Relaxed structures from a DFT study of these cases:
- a 2-atom Cu cluster on monolayer WSe2
- a single Cu adatom on monolayer WSe2
- a 3-atom Cu cluster on monolayer WSe2
- a 4-atom Cu cluster on monolayer WSe2
- a 5-atom Cu cluster on monolayer WSe2
- a 6-atom Cu cluster on monolayer WSe2

They can include metastable forms and reference structures, such as a clean host or a free molecule. Learned potentials proposed many of the starting structures, and made any amorphous part.

A slab (Cu3Se32W16, net moment 1 μB), relaxed in PBEsol:
51
Lattice="13.0828 0 0 6.5414 11.33 0 0 0 21.6103" pbc="T T F"
Se 11.441 0.944 1.944
Se 9.815 9.442 1.944
Se 13.084 9.441 1.948
Se 1.633 0.947 1.951
Se 4.908 0.949 1.959
Se 8.182 0.944 1.962
Se 3.27 3.782 1.958
Se 6.543 3.783 1.966
Se 9.812 3.774 1.955
Se 13.078 3.772 1.953
Se 4.911 6.614 1.965
Se 8.169 6.6 1.952
Se 11.444 6.606 1.95
Se 14.723 6.605 1.956
Se 6.531 9.439 1.99
Se 16.363 9.444 1.981
W 9.825 0.019 3.642
W 13.071 0.034 3.629
W 4.904 2.837 3.633
W 8.182 2.834 3.634
W 11.445 2.825 3.629
W 14.715 2.832 3.627
W 3.274 5.666 3.633
W 6.542 5.67 3.645
W 9.811 5.662 3.627
W 13.078 5.661 3.624
W 8.204 8.479 3.622
W 11.447 8.499 3.621
W 14.703 8.492 3.624
W 9.81 11.327 3.625
W 13.084 11.325 3.63
W 4.898 8.477 3.668
Se 1.639 0.949 5.303
Se 4.905 0.943 5.299
Se 8.173 0.947 5.31
Se 11.45 0.95 5.332
Se 3.264 3.773 5.307
Se 6.544 3.772 5.312
Se 9.818 3.779 5.306
Se 13.079 3.776 5.299
Se 4.904 6.581 5.335
Se 8.188 6.608 5.318
Se 11.447 6.609 5.295
Se 14.705 6.603 5.306
Se 9.822 9.441 5.3
Se 13.073 9.438 5.303
Se 6.586 9.463 5.291
Se 16.317 9.456 5.312
Cu 6.109 9.319 7.545
Cu 5 7.3 7.583
Cu 16.924 9.362 7.566

A slab (Cu3Se32W16, net moment 1 μB), relaxed in rev-vdW-DF2:
51
Lattice="13.2181 0 0 6.609 11.4472 0 0 0 21.8338" pbc="T T F"
Se 1.651 0.956 1.981
Se 4.958 0.958 1.991
Se 8.265 0.954 1.992
Se 11.56 0.955 1.974
Se 3.304 3.82 1.988
Se 6.61 3.821 1.996
Se 9.913 3.813 1.985
Se 13.215 3.812 1.983
Se 4.961 6.681 1.991
Se 8.255 6.669 1.982
Se 11.563 6.676 1.981
Se 14.874 6.674 1.985
Se 6.6 9.537 2.016
Se 9.917 9.54 1.975
Se 13.218 9.539 1.978
Se 16.532 9.542 2.006
W 9.925 0.019 3.678
W 13.207 0.034 3.666
W 4.955 2.866 3.672
W 8.267 2.864 3.672
W 11.564 2.856 3.666
W 14.867 2.861 3.666
W 3.309 5.725 3.669
W 6.609 5.729 3.681
W 9.913 5.721 3.665
W 13.214 5.72 3.663
W 4.948 8.562 3.701
W 8.289 8.568 3.659
W 11.565 8.587 3.661
W 14.856 8.58 3.66
W 9.911 11.444 3.665
W 13.219 11.442 3.669
Se 4.955 0.953 5.347
Se 13.215 3.815 5.346
Se 11.565 6.678 5.343
Se 9.922 9.537 5.348
Se 13.21 9.535 5.35
Se 6.649 9.558 5.335
Se 1.654 0.959 5.351
Se 8.259 0.957 5.356
Se 11.568 0.962 5.373
Se 3.298 3.813 5.354
Se 6.612 3.812 5.358
Se 9.919 3.818 5.352
Se 4.954 6.65 5.381
Se 8.272 6.676 5.362
Se 14.859 6.673 5.352
Se 16.489 9.552 5.356
Cu 6.162 9.401 7.645
Cu 5.038 7.349 7.707
Cu 17.079 9.447 7.678

A slab (Cu3Se32W16, net moment 0.9 μB), relaxed in PBEsol:
51
Lattice="13.0828 0 0 6.5414 11.33 0 0 0 21.6103" pbc="T T F"
Se 1.636 0.944 1.931
Se 11.444 0.946 1.937
Se 6.542 3.776 1.918
Se 13.08 3.789 1.945
Se 6.542 9.441 1.932
Se 16.341 9.438 1.945
Se 4.91 0.955 1.951
Se 8.18 0.958 1.955
Se 3.278 3.8 2.008
Se 9.802 3.767 1.955
Se 4.89 6.592 2.009
Se 8.168 6.601 1.952
Se 11.454 6.602 1.956
Se 14.744 6.594 2.009
Se 9.819 9.438 1.95
Se 13.092 9.439 1.957
W 0 0 3.605
W 3.263 0.004 3.617
W 6.546 0.005 3.622
W 4.957 2.845 3.633
W 8.149 2.848 3.63
W 11.453 2.828 3.619
W 14.686 2.813 3.617
W 6.556 5.614 3.633
W 9.811 5.658 3.622
W 13.076 5.655 3.645
W 8.17 8.502 3.617
W 11.454 8.493 3.627
W 14.724 8.509 3.645
W 17.989 8.536 3.618
W 16.36 11.326 3.619
W 16.351 5.667 3.717
Se 1.622 0.927 5.292
Se 4.91 0.936 5.295
Se 8.184 0.945 5.294
Se 11.452 0.941 5.288
Se 3.261 3.66 5.332
Se 9.815 3.77 5.295
Se 13.073 3.762 5.311
Se 8.187 6.61 5.294
Se 11.427 6.607 5.305
Se 5.003 6.679 5.331
Se 9.811 9.443 5.288
Se 6.55 9.462 5.292
Se 13.075 9.46 5.305
Se 16.36 9.458 5.312
Se 6.518 3.788 5.377
Se 14.638 6.655 5.366
Cu 3.278 5.67 6.652
Cu 5.264 4.462 7.299
Cu 3.797 5.344 8.851

A slab (Cu3Se32W16, net moment 0.9 μB), relaxed in rev-vdW-DF2:
51
Lattice="13.2181 0 0 6.609 11.4472 0 0 0 21.8338" pbc="T T F"
Se 6.612 3.814 1.946
Se 1.652 0.952 1.962
Se 4.961 0.963 1.983
Se 8.264 0.967 1.988
Se 11.562 0.956 1.971
Se 3.311 3.834 2.03
Se 9.904 3.807 1.987
Se 13.212 3.827 1.974
Se 4.945 6.663 2.03
Se 8.256 6.67 1.983
Se 11.572 6.671 1.988
Se 14.893 6.665 2.032
Se 6.611 9.54 1.963
Se 9.921 9.535 1.983
Se 13.227 9.537 1.989
Se 16.51 9.539 1.974
W 0.001 0 3.646
W 3.297 0.004 3.656
W 6.614 0.004 3.664
W 14.836 2.842 3.653
W 5.008 2.875 3.669
W 8.232 2.878 3.669
W 11.571 2.858 3.66
W 6.623 5.672 3.669
W 9.913 5.718 3.663
W 13.213 5.713 3.682
W 16.521 5.725 3.742
W 8.255 8.59 3.657
W 11.573 8.581 3.667
W 14.877 8.595 3.682
W 18.175 8.625 3.654
W 16.529 11.444 3.66
Se 1.64 0.939 5.339
Se 4.961 0.949 5.342
Se 8.267 0.956 5.344
Se 11.57 0.951 5.337
Se 9.914 3.81 5.344
Se 8.268 6.677 5.341
Se 9.912 9.54 5.336
Se 6.616 9.558 5.339
Se 3.291 3.708 5.365
Se 6.583 3.829 5.422
Se 13.21 3.803 5.358
Se 5.044 6.744 5.365
Se 11.55 6.675 5.353
Se 14.806 6.715 5.408
Se 13.213 9.554 5.353
Se 16.529 9.553 5.358
Cu 3.327 5.717 6.761
Cu 5.364 4.504 7.443
Cu 3.844 5.397 8.99

A slab (Cu4Se32W16), relaxed in r2SCAN+rVV10:
52
Lattice="13.1976 0 0 6.5988 11.4295 0 0 0 21.8" pbc="T T F"
Se 1.647 0.951 1.98
Se 4.946 0.962 2.037
Se 8.247 0.957 1.993
Se 11.545 0.955 1.985
Se 3.305 3.802 2.035
Se 6.593 3.807 2.004
Se 9.901 3.809 1.999
Se 13.206 3.808 2.004
Se 4.953 6.663 1.992
Se 8.249 6.67 2
Se 11.547 6.667 2.002
Se 14.844 6.668 1.994
Se 6.6 9.52 1.985
Se 9.901 9.532 2.005
Se 13.197 9.522 1.995
Se 16.492 9.522 1.987
W 18.144 8.573 3.65
W 19.791 11.426 3.642
W 3.265 0.007 3.668
W 1.638 2.825 3.669
W 4.969 2.87 3.705
W 8.251 2.858 3.66
W 11.55 2.852 3.661
W 6.6 5.715 3.662
W 9.896 5.713 3.664
W 13.2 5.719 3.666
W 16.494 5.739 3.661
W 8.245 8.576 3.662
W 11.553 8.571 3.667
W 14.845 8.571 3.659
W 13.217 11.414 3.663
W 16.497 11.426 3.65
Se 1.628 0.94 5.342
Se 4.968 0.921 5.346
Se 8.261 0.946 5.329
Se 11.546 0.944 5.317
Se 3.281 3.846 5.346
Se 6.623 3.824 5.344
Se 9.905 3.807 5.327
Se 13.198 3.806 5.33
Se 4.948 6.681 5.329
Se 8.25 6.673 5.328
Se 11.546 6.665 5.33
Se 14.843 6.677 5.331
Se 6.59 9.527 5.317
Se 9.896 9.527 5.329
Se 13.204 9.516 5.332
Se 16.5 9.525 5.319
Cu 2.284 1.374 7.644
Cu 4.649 1.424 7.613
Cu 5.861 3.454 7.601
Cu 3.51 3.382 7.65

A slab (Cu4Se32W16), relaxed in r2SCAN+rVV10:
52
Lattice="13.1976 0 0 6.5988 11.4295 0 0 0 21.8" pbc="T T F"
Se 1.658 0.948 2.002
Se 4.946 0.947 2.003
Se 8.247 0.949 1.998
Se 11.551 0.954 2.003
Se 3.301 3.808 1.997
Se 6.596 3.813 1.999
Se 9.899 3.81 2.023
Se 13.21 3.805 1.981
Se 4.949 6.668 2.002
Se 8.245 6.67 1.992
Se 11.548 6.668 1.994
Se 14.846 6.67 1.997
Se 6.597 9.53 2.003
Se 9.898 9.524 1.996
Se 13.199 9.523 1.999
Se 16.5 9.525 2.008
W 13.196 5.698 3.648
W 0.002 0.003 3.669
W 9.895 0.005 3.669
W 8.223 2.842 3.667
W 1.651 2.855 3.659
W 4.948 2.856 3.662
W 11.582 2.861 3.66
W 6.598 5.718 3.663
W 9.889 5.74 3.665
W 16.493 5.712 3.661
W 4.951 8.571 3.67
W 8.248 8.572 3.661
W 11.546 8.575 3.661
W 14.843 8.573 3.667
W 9.899 11.421 3.669
W 13.198 11.426 3.664
Se 8.243 0.943 5.336
Se 1.655 0.953 5.333
Se 4.951 0.952 5.328
Se 11.551 0.962 5.332
Se 3.302 3.809 5.326
Se 6.589 3.81 5.333
Se 9.889 3.8 5.307
Se 13.211 3.819 5.335
Se 4.943 6.664 5.331
Se 8.254 6.686 5.337
Se 11.548 6.681 5.342
Se 14.838 6.66 5.324
Se 6.603 9.527 5.331
Se 9.9 9.513 5.339
Se 13.195 9.523 5.331
Se 16.496 9.525 5.33
Cu 10.302 4.484 7.434
Cu 9.526 6.734 7.449
Cu 12.651 4.336 7.633
Cu 11.374 5.994 8.705

A slab (Cu4Se32W16), relaxed in r2SCAN+rVV10:
52
Lattice="13.1976 0 0 6.5988 11.4295 0 0 0 21.8" pbc="T T F"
Se 1.636 0.951 2.017
Se 4.939 0.958 1.997
Se 8.245 0.958 1.972
Se 11.568 0.956 1.987
Se 3.296 3.821 2.017
Se 6.596 3.811 1.983
Se 9.915 3.804 1.989
Se 13.195 3.811 2.009
Se 14.855 6.648 1.985
Se 4.944 6.687 2.037
Se 8.251 6.665 1.989
Se 11.562 6.657 1.988
Se 6.58 9.521 2.039
Se 9.896 9.527 1.984
Se 13.192 9.525 1.971
Se 16.507 9.52 2.018
W 6.599 0 3.643
W 9.904 0.039 3.637
W 8.25 2.86 3.644
W 9.906 5.711 3.648
W 14.817 8.543 3.636
W 11.547 8.569 3.644
W 13.179 0.005 3.692
W 11.546 2.846 3.665
W 4.957 2.861 3.664
W 14.84 2.86 3.676
W 6.612 5.696 3.654
W 13.207 5.721 3.665
W 16.484 5.728 3.689
W 8.27 8.566 3.654
W 18.14 8.575 3.723
W 9.896 11.422 3.663
Se 4.956 0.948 5.316
Se 1.655 0.956 5.34
Se 8.242 0.963 5.309
Se 3.3 3.804 5.338
Se 6.615 3.798 5.325
Se 9.893 3.812 5.318
Se 13.19 3.815 5.333
Se 8.264 6.656 5.315
Se 11.546 6.67 5.317
Se 9.917 9.517 5.322
Se 13.186 9.525 5.308
Se 16.393 9.584 5.31
Se 11.528 0.929 5.37
Se 4.973 6.606 5.366
Se 14.86 6.696 5.37
Se 6.666 9.534 5.368
Cu 18.056 8.64 6.791
Cu 16.02 7.503 7.444
Cu 17.98 10.973 7.45
Cu 17.03 9.221 8.729

A slab (Cu4Se32W16), relaxed in r2SCAN+rVV10:
52
Lattice="13.1976 0 0 6.5988 11.4295 0 0 0 21.8" pbc="T T F"
Se 1.658 0.952 2.033
Se 4.94 0.952 2.032
Se 8.249 0.955 1.994
Se 11.547 0.955 1.994
Se 3.299 3.815 1.981
Se 6.593 3.803 2.002
Se 9.898 3.809 2.003
Se 13.203 3.804 2.002
Se 4.953 6.67 1.986
Se 8.247 6.665 1.997
Se 11.549 6.665 1.997
Se 14.843 6.67 1.985
Se 6.603 9.525 1.991
Se 9.898 9.531 2.003
Se 13.193 9.524 1.991
Se 16.497 9.528 1.988
W 16.497 5.723 3.644
W 9.898 0.002 3.659
W 1.671 2.881 3.668
W 4.928 2.881 3.668
W 8.249 2.853 3.667
W 11.548 2.853 3.667
W 6.594 5.714 3.66
W 9.898 5.716 3.664
W 13.202 5.714 3.66
W 8.247 8.568 3.661
W 11.55 8.568 3.661
W 14.848 8.575 3.652
W 18.146 8.575 3.652
W 9.899 11.406 3.704
W 13.219 11.42 3.663
W 19.775 11.419 3.663
Se 1.613 0.951 5.348
Se 4.986 0.952 5.348
Se 8.258 0.95 5.333
Se 11.538 0.95 5.333
Se 3.299 3.836 5.339
Se 6.594 3.812 5.332
Se 9.898 3.812 5.33
Se 13.202 3.812 5.332
Se 4.945 6.674 5.319
Se 8.243 6.662 5.329
Se 11.554 6.662 5.329
Se 14.852 6.674 5.319
Se 6.59 9.518 5.331
Se 9.898 9.496 5.341
Se 13.207 9.518 5.331
Se 16.497 9.523 5.32
Cu 2.168 0.97 7.644
Cu 4.432 0.977 7.645
Cu 3.293 3.044 7.629
Cu 9.906 10.334 7.599

A slab (Cu4Se32W16), relaxed in r2SCAN+rVV10:
52
Lattice="13.1976 0 0 6.5988 11.4295 0 0 0 21.8" pbc="T T F"
Se 1.647 0.948 1.998
Se 11.546 0.946 1.994
Se 4.948 0.955 1.997
Se 8.251 0.952 1.994
Se 3.305 3.811 1.997
Se 6.6 3.812 1.997
Se 9.9 3.811 1.998
Se 13.2 3.811 2.025
Se 4.95 6.668 2.005
Se 8.25 6.666 2.001
Se 11.544 6.678 1.982
Se 14.847 6.667 1.999
Se 6.602 9.523 2.005
Se 9.895 9.528 1.997
Se 13.198 9.527 1.995
Se 16.495 9.521 1.999
W 3.298 0.002 3.663
W 6.599 0.003 3.659
W 13.194 -0.001 3.666
W 1.675 2.843 3.667
W 11.533 2.836 3.669
W 4.951 2.859 3.664
W 8.245 2.856 3.659
W 3.299 5.71 3.668
W 6.601 5.711 3.667
W 9.912 5.723 3.657
W 13.178 5.745 3.658
W 8.254 8.569 3.667
W 11.545 8.577 3.656
W 14.843 8.572 3.664
W 18.145 8.574 3.668
W 16.496 11.426 3.661
Se 1.654 0.946 5.337
Se 11.532 0.945 5.338
Se 4.952 0.953 5.327
Se 8.247 0.955 5.331
Se 3.311 3.809 5.336
Se 6.601 3.808 5.331
Se 9.887 3.805 5.343
Se 13.213 3.811 5.309
Se 4.95 6.668 5.332
Se 8.259 6.661 5.333
Se 11.536 6.675 5.341
Se 14.842 6.669 5.329
Se 6.602 9.521 5.333
Se 9.9 9.529 5.33
Se 13.195 9.53 5.326
Se 16.492 9.522 5.332
Cu 12.389 3.826 7.428
Cu 11.11 1.837 7.561
Cu 11.127 5.835 7.579
Cu 10.524 3.838 8.672

A slab (Cu4Se32W16), relaxed in r2SCAN+rVV10:
52
Lattice="13.1976 0 0 6.5988 11.4295 0 0 0 21.8" pbc="T T F"
Se 8.246 0.948 1.998
Se 1.653 0.95 1.996
Se 4.95 0.951 1.997
Se 11.548 0.953 1.999
Se 3.303 3.81 1.996
Se 6.596 3.814 1.999
Se 9.898 3.808 2.024
Se 13.209 3.807 1.981
Se 4.948 6.666 2.004
Se 8.244 6.671 1.994
Se 11.547 6.665 1.996
Se 14.845 6.668 1.999
Se 6.596 9.528 2
Se 9.897 9.524 1.995
Se 13.199 9.523 1.997
Se 16.497 9.524 2.005
W 0.002 0.003 3.665
W 3.303 -0.001 3.661
W 9.895 0.002 3.668
W 8.224 2.842 3.668
W 1.655 2.857 3.657
W 4.951 2.855 3.663
W 11.583 2.859 3.658
W 6.599 5.718 3.666
W 9.889 5.739 3.669
W 13.197 5.698 3.654
W 16.492 5.711 3.666
W 4.951 8.572 3.668
W 8.246 8.575 3.661
W 11.549 8.574 3.659
W 14.844 8.573 3.667
W 13.197 11.427 3.664
Se 8.242 0.942 5.336
Se 1.655 0.952 5.328
Se 4.949 0.951 5.329
Se 11.552 0.957 5.329
Se 3.302 3.807 5.329
Se 6.59 3.809 5.337
Se 9.892 3.797 5.309
Se 13.211 3.817 5.339
Se 4.943 6.666 5.333
Se 8.251 6.686 5.34
Se 11.55 6.68 5.343
Se 14.836 6.66 5.33
Se 6.6 9.53 5.332
Se 9.902 9.523 5.332
Se 13.194 9.523 5.331
Se 16.497 9.523 5.332
Cu 10.347 4.493 7.421
Cu 9.296 6.618 7.547
Cu 12.715 4.541 7.597
Cu 11.306 6.085 8.675

A slab (Cu4Se32W16), relaxed in PBEsol:
52
Lattice="13.0828 0 0 6.5414 11.33 0 0 0 21.6103" pbc="T T F"
Se 3.271 3.779 1.944
Se 4.91 6.612 1.943
Se 14.714 6.612 1.943
Se 16.353 9.446 1.944
Se 1.648 0.943 1.998
Se 4.894 0.943 1.998
Se 8.176 0.946 1.953
Se 11.448 0.946 1.953
Se 6.534 3.768 1.962
Se 9.812 3.776 1.961
Se 13.09 3.768 1.962
Se 8.175 6.608 1.955
Se 11.449 6.608 1.955
Se 6.548 9.443 1.95
Se 13.076 9.443 1.95
Se 9.812 9.452 1.968
W 9.812 0.001 3.624
W 8.177 2.828 3.634
W 11.447 2.828 3.634
W 1.656 2.857 3.642
W 4.885 2.857 3.641
W 6.536 5.664 3.626
W 9.812 5.666 3.629
W 13.088 5.664 3.626
W 16.353 5.674 3.61
W 8.175 8.493 3.629
W 11.45 8.493 3.63
W 14.719 8.501 3.617
W 17.988 8.5 3.617
W 13.103 11.319 3.633
W 19.604 11.319 3.633
W 9.812 11.307 3.681
Se 1.596 0.945 5.329
Se 4.946 0.946 5.329
Se 8.189 0.942 5.307
Se 11.435 0.942 5.307
Se 3.271 3.807 5.319
Se 6.54 3.781 5.308
Se 9.812 3.78 5.304
Se 13.085 3.78 5.308
Se 4.902 6.617 5.292
Se 8.17 6.602 5.302
Se 11.454 6.602 5.302
Se 14.722 6.617 5.292
Se 6.53 9.433 5.307
Se 9.812 9.408 5.321
Se 13.094 9.434 5.307
Se 16.354 9.44 5.293
Cu 2.138 0.969 7.61
Cu 4.405 0.974 7.611
Cu 3.267 3.034 7.601
Cu 9.818 10.242 7.562

A slab (Cu4Se32W16), relaxed in rev-vdW-DF2:
52
Lattice="13.2181 0 0 6.609 11.4472 0 0 0 21.8338" pbc="T T F"
Se 1.665 0.954 2.022
Se 4.945 0.952 2.022
Se 8.265 0.954 1.983
Se 11.562 0.954 1.983
Se 3.304 3.818 1.972
Se 6.602 3.811 1.992
Se 9.913 3.816 1.991
Se 13.226 3.811 1.992
Se 4.961 6.679 1.976
Se 8.259 6.676 1.987
Se 11.568 6.676 1.987
Se 14.866 6.678 1.975
Se 6.614 9.538 1.979
Se 9.913 9.55 1.993
Se 13.213 9.539 1.979
Se 16.523 9.546 1.978
W 16.523 5.729 3.65
W 9.914 0.002 3.668
W 1.673 2.886 3.678
W 4.936 2.886 3.676
W 8.261 2.857 3.671
W 11.566 2.857 3.67
W 6.605 5.723 3.667
W 9.914 5.726 3.67
W 13.223 5.723 3.667
W 8.261 8.583 3.667
W 11.567 8.583 3.665
W 14.871 8.588 3.655
W 18.174 8.588 3.657
W 9.914 11.423 3.714
W 13.239 11.436 3.667
W 19.806 11.436 3.665
Se 4.951 6.684 5.341
Se 14.876 6.685 5.341
Se 16.522 9.534 5.341
Se 1.613 0.954 5.366
Se 4.995 0.955 5.366
Se 8.268 0.953 5.355
Se 11.56 0.953 5.354
Se 3.305 3.842 5.365
Se 6.607 3.818 5.354
Se 9.914 3.817 5.35
Se 13.219 3.818 5.354
Se 8.257 6.674 5.351
Se 11.57 6.674 5.35
Se 6.599 9.534 5.352
Se 9.914 9.51 5.367
Se 13.228 9.532 5.352
Cu 2.154 0.978 7.713
Cu 4.455 0.98 7.714
Cu 9.915 10.329 7.715
Cu 3.304 3.079 7.753

A slab (Cu4Se32W16), relaxed in PBEsol:
52
Lattice="13.0828 0 0 6.5414 11.33 0 0 0 21.6103" pbc="T T F"
Se 11.446 6.62 1.941
Se 1.631 0.943 1.961
Se 4.906 0.947 1.956
Se 8.18 0.946 1.953
Se 11.447 0.939 1.954
Se 3.272 3.775 1.96
Se 6.542 3.778 1.958
Se 9.814 3.776 1.958
Se 13.084 3.778 1.988
Se 4.907 6.608 1.964
Se 8.178 6.607 1.958
Se 14.716 6.606 1.96
Se 6.545 9.442 1.963
Se 9.809 9.445 1.955
Se 13.082 9.445 1.954
Se 16.352 9.438 1.957
W 3.272 0.003 3.629
W 6.542 0.004 3.626
W 1.658 2.82 3.642
W 4.908 2.833 3.632
W 8.176 2.831 3.629
W 11.43 2.813 3.639
W 3.271 5.661 3.636
W 6.544 5.662 3.634
W 9.827 5.673 3.621
W 13.063 5.694 3.63
W 4.906 8.498 3.633
W 8.183 8.494 3.634
W 11.445 8.503 3.624
W 14.714 8.497 3.629
W 16.351 11.326 3.628
W 19.621 11.328 3.635
Se 1.642 0.934 5.314
Se 4.909 0.944 5.303
Se 8.178 0.947 5.309
Se 11.425 0.935 5.315
Se 3.285 3.778 5.314
Se 6.544 3.775 5.307
Se 9.801 3.774 5.328
Se 13.091 3.78 5.29
Se 4.909 6.61 5.306
Se 8.191 6.601 5.308
Se 11.431 6.62 5.315
Se 14.715 6.613 5.305
Se 6.545 9.434 5.308
Se 9.814 9.447 5.304
Se 13.082 9.448 5.301
Se 16.349 9.438 5.305
Cu 12.159 3.807 7.354
Cu 10.823 1.849 7.479
Cu 10.902 5.819 7.531
Cu 10.309 3.835 8.641

A slab (Cu4Se32W16), relaxed in rev-vdW-DF2:
52
Lattice="13.2181 0 0 6.609 11.4472 0 0 0 21.8338" pbc="T T F"
Se 1.649 0.95 1.987
Se 11.564 0.947 1.983
Se 4.957 0.957 1.986
Se 8.265 0.953 1.984
Se 3.309 3.815 1.987
Se 6.609 3.817 1.987
Se 9.916 3.817 1.987
Se 13.219 3.818 2.016
Se 4.957 6.678 1.994
Se 8.263 6.676 1.99
Se 11.563 6.688 1.972
Se 14.869 6.676 1.989
Se 6.612 9.538 1.993
Se 9.912 9.542 1.986
Se 13.217 9.541 1.985
Se 16.521 9.537 1.989
W 3.305 0.002 3.667
W 6.608 0.003 3.665
W 13.215 -0.001 3.671
W 1.679 2.847 3.673
W 11.549 2.841 3.675
W 4.96 2.863 3.671
W 8.259 2.86 3.665
W 3.304 5.719 3.673
W 6.61 5.72 3.672
W 9.929 5.731 3.664
W 13.199 5.755 3.668
W 8.266 8.584 3.672
W 11.564 8.589 3.663
W 14.867 8.585 3.669
W 18.174 8.587 3.673
W 16.522 11.444 3.669
Se 4.959 0.954 5.35
Se 13.231 3.817 5.325
Se 13.217 9.545 5.349
Se 1.658 0.946 5.358
Se 11.549 0.947 5.362
Se 8.259 0.957 5.353
Se 3.317 3.816 5.358
Se 6.613 3.814 5.353
Se 9.903 3.813 5.363
Se 4.958 6.678 5.353
Se 8.27 6.672 5.353
Se 11.552 6.686 5.365
Se 14.867 6.681 5.353
Se 6.612 9.535 5.355
Se 9.915 9.544 5.351
Se 16.518 9.536 5.354
Cu 12.402 3.833 7.474
Cu 11.093 1.827 7.667
Cu 11.173 5.893 7.707
Cu 10.554 3.864 8.802

A slab (Cu5Se32W16, net moment 1 μB), relaxed in r2SCAN+rVV10:
53
Lattice="13.1976 0 0 6.5988 11.4295 0 0 0 21.8" pbc="T T F"
Se 4.937 0.945 1.996
Se 8.257 0.949 2.002
Se 1.646 0.951 2.002
Se 11.551 0.953 2.002
Se 3.296 3.813 1.994
Se 6.6 3.819 2.002
Se 9.908 3.816 1.997
Se 13.199 3.808 2.003
Se 4.949 6.67 2.001
Se 8.251 6.669 2.002
Se 11.547 6.669 2.003
Se 14.848 6.668 2.005
Se 6.598 9.524 2.003
Se 9.895 9.522 2.002
Se 13.199 9.52 1.994
Se 16.5 9.523 2.001
W 4.941 2.851 3.648
W 13.189 11.426 3.648
W 1.652 2.854 3.666
W 8.259 2.864 3.654
W 11.55 2.855 3.666
W 3.302 5.715 3.667
W 6.597 5.73 3.668
W 9.898 5.718 3.666
W 13.196 5.714 3.667
W 4.948 8.571 3.669
W 8.246 8.573 3.667
W 11.547 8.575 3.665
W 14.849 8.574 3.666
W 6.599 11.426 3.667
W 9.884 11.421 3.669
W 16.509 11.42 3.668
Se 4.946 0.95 5.326
Se 8.254 0.938 5.311
Se 1.644 0.953 5.333
Se 11.553 0.951 5.337
Se 3.305 3.807 5.327
Se 6.589 3.821 5.311
Se 9.9 3.811 5.335
Se 13.202 3.81 5.331
Se 4.945 6.67 5.337
Se 8.25 6.673 5.337
Se 11.55 6.671 5.331
Se 14.847 6.667 5.33
Se 6.598 9.524 5.334
Se 9.896 9.519 5.333
Se 13.198 9.531 5.326
Se 16.497 9.52 5.337
Cu 5.542 1.287 7.592
Cu 8.006 1.302 7.586
Cu 6.788 3.416 7.584
Cu 9.134 3.36 7.717
Cu 6.801 2.017 9.403

A slab (Cu5Se32W16, net moment 1 μB), relaxed in r2SCAN+rVV10:
53
Lattice="13.1976 0 0 6.5988 11.4295 0 0 0 21.8" pbc="T T F"
Se 1.658 0.953 2.005
Se 4.957 0.955 1.999
Se 8.245 0.952 2.005
Se 11.535 0.955 2
Se 3.304 3.813 2.01
Se 6.6 3.806 2.008
Se 9.896 3.812 2.001
Se 13.199 3.816 1.983
Se 4.95 6.668 1.999
Se 8.249 6.664 2.003
Se 11.549 6.668 2.004
Se 14.846 6.67 2.002
Se 6.599 9.515 1.984
Se 9.902 9.519 1.997
Se 13.196 9.526 2.004
Se 16.493 9.526 2.002
W 19.785 11.417 3.639
W 4.954 2.847 3.671
W 8.251 2.853 3.671
W 11.56 2.868 3.652
W 14.83 2.871 3.658
W 6.596 5.715 3.668
W 9.899 5.717 3.668
W 13.196 5.707 3.665
W 16.497 5.729 3.663
W 4.95 8.573 3.661
W 8.247 8.573 3.662
W 11.547 8.571 3.668
W 14.843 8.575 3.667
W 9.919 11.419 3.662
W 13.195 11.428 3.67
W 16.484 11.425 3.671
Se 1.654 0.933 5.301
Se 4.95 0.947 5.342
Se 8.244 0.952 5.338
Se 11.553 0.958 5.318
Se 3.292 3.821 5.326
Se 6.603 3.811 5.334
Se 9.909 3.808 5.329
Se 13.196 3.816 5.349
Se 4.951 6.675 5.331
Se 8.248 6.669 5.329
Se 11.55 6.666 5.332
Se 14.843 6.67 5.332
Se 6.598 9.529 5.321
Se 9.896 9.521 5.333
Se 13.197 9.523 5.334
Se 16.498 9.519 5.332
Cu 2.208 3.471 7.43
Cu 12.184 1.267 7.528
Cu 1.488 1.187 7.573
Cu 13.553 2.843 8.686
Cu 13.35 0.525 9.351

A slab (Cu5Se32W16, net moment 1 μB), relaxed in r2SCAN+rVV10:
53
Lattice="13.1976 0 0 6.5988 11.4295 0 0 0 21.8" pbc="T T F"
Se 11.548 0.949 2.001
Se 1.647 0.954 2.004
Se 4.949 0.952 1.993
Se 8.251 0.955 2.004
Se 3.3 3.809 1.994
Se 6.598 3.81 1.994
Se 9.9 3.813 2.002
Se 13.195 3.813 2.002
Se 4.949 6.667 1.996
Se 8.246 6.664 1.998
Se 11.548 6.669 1.999
Se 14.85 6.664 1.998
Se 6.596 9.525 1.999
Se 9.895 9.519 1.997
Se 13.201 9.519 1.997
Se 16.499 9.525 1.999
W 4.949 2.863 3.661
W 8.245 2.869 3.663
W 11.548 2.854 3.668
W 14.851 2.869 3.663
W 3.304 5.713 3.662
W 6.595 5.713 3.662
W 9.896 5.718 3.666
W 13.199 5.718 3.666
W 4.949 8.568 3.664
W 8.24 8.565 3.662
W 11.547 8.577 3.659
W 14.857 8.565 3.662
W 9.899 11.424 3.657
W 13.197 11.424 3.657
W 16.504 11.426 3.666
W 19.79 11.426 3.666
Se 1.658 0.964 5.326
Se 4.949 0.968 5.338
Se 8.241 0.964 5.326
Se 11.548 0.952 5.337
Se 3.304 3.809 5.337
Se 6.595 3.809 5.337
Se 9.899 3.813 5.332
Se 13.197 3.813 5.332
Se 4.949 6.665 5.331
Se 8.243 6.662 5.332
Se 11.548 6.673 5.331
Se 14.854 6.662 5.331
Se 6.594 9.519 5.333
Se 9.894 9.518 5.335
Se 13.202 9.517 5.334
Se 16.502 9.52 5.334
Cu 2.777 0.901 7.462
Cu 7.131 0.893 7.464
Cu 10.349 10.192 7.569
Cu 12.747 10.188 7.569
Cu 4.953 0.638 8.288
